Relaxed crystal structures

KMn2O3 (Immm), relaxed in r2SCAN+U:
{"group": "Immm", "cell": {"a": 3.632, "b": 4.039, "c": 10.676}, "sites": [["K", "2a", 0, 0, 0], ["Mn", "4i", 0, 0, 0.318], ["O", "2c", 0.5, 0.5, 0], ["O", "4j", 0.5, 0, 0.2119]]}

MnO (P321), relaxed in r2SCAN+U:
{"group": "P321", "cell": {"a": 5.5, "c": 3.015}, "sites": [["Mn", "1a", 0, 0, 0], ["Mn", "2d", "1/3", "2/3", 0.4394], ["O", "3f", 0.7048, 0, 0.5]]}

KMn3O4 (I-4), relaxed in r2SCAN+U:
{"group": "I-4", "cell": {"a": 5.29, "c": 7.765}, "sites": [["K", "2a", 0, 0, 0], ["Mn", "2b", 0, 0, 0.5], ["Mn", "2c", 0, 0.5, 0.25], ["Mn", "2d", 0, 0.5, 0.75], ["O", "8g", 0.1926, 0.2161, 0.3281]]}

KMn2O4 (P21), relaxed in r2SCAN+U:
{"group": "P2_1", "cell": {"a": 5.612, "b": 7.865, "c": 5.614, "beta": 90.54}, "sites": [["K", "2a", 0.2209, 0, 0.2658], ["Mn", "2a", 0.232, 0.2423, 0.7754], ["Mn", "2a", 0.2618, 0.4944, 0.2748], ["O", "2a", 0.0153, 0.6641, 0.3649], ["O", "2a", 0.1361, 0.333, 0.0335], ["O", "2a", 0.3502, 0.3883, 0.5877], ["O", "2a", 0.4279, 0.0835, 0.8364]]}

MnO2 (I-4), relaxed in r2SCAN+U:
{"group": "I-4", "cell": {"a": 5.578, "c": 5.523}, "sites": [["Mn", "2a", 0, 0, 0], ["Mn", "2c", 0, 0.5, 0.25], ["O", "8g", 0.1463, 0.2944, 0.0795]]}

KMn2O4 (P1), relaxed in r2SCAN+U:
{"group": "P1", "cell": {"a": 2.981, "b": 5.045, "c": 6.574, "alpha": 73.09, "beta": 85.86, "gamma": 86.5}, "sites": [["K", "1a", 0, 0, 0], ["Mn", "1a", 0.0253, 0.8387, 0.5098], ["Mn", "1a", 0.5207, 0.3441, 0.4934], ["O", "1a", 0.051, 0.2378, 0.3432], ["O", "1a", 0.4893, 0.7219, 0.3376], ["O", "1a", 0.5477, 0.9692, 0.6672], ["O", "1a", 0.9885, 0.4391, 0.6515]]}

KMn3O4 (I-4), relaxed in HSE06:
{"group": "I-4", "cell": {"a": 5.236, "c": 7.952}, "sites": [["K", "2a", 0, 0, 0], ["Mn", "2b", 0, 0, 0.5], ["Mn", "2c", 0, 0.5, 0.25], ["Mn", "2d", 0, 0.5, 0.75], ["O", "8g", 0.1923, 0.2181, 0.3298]]}
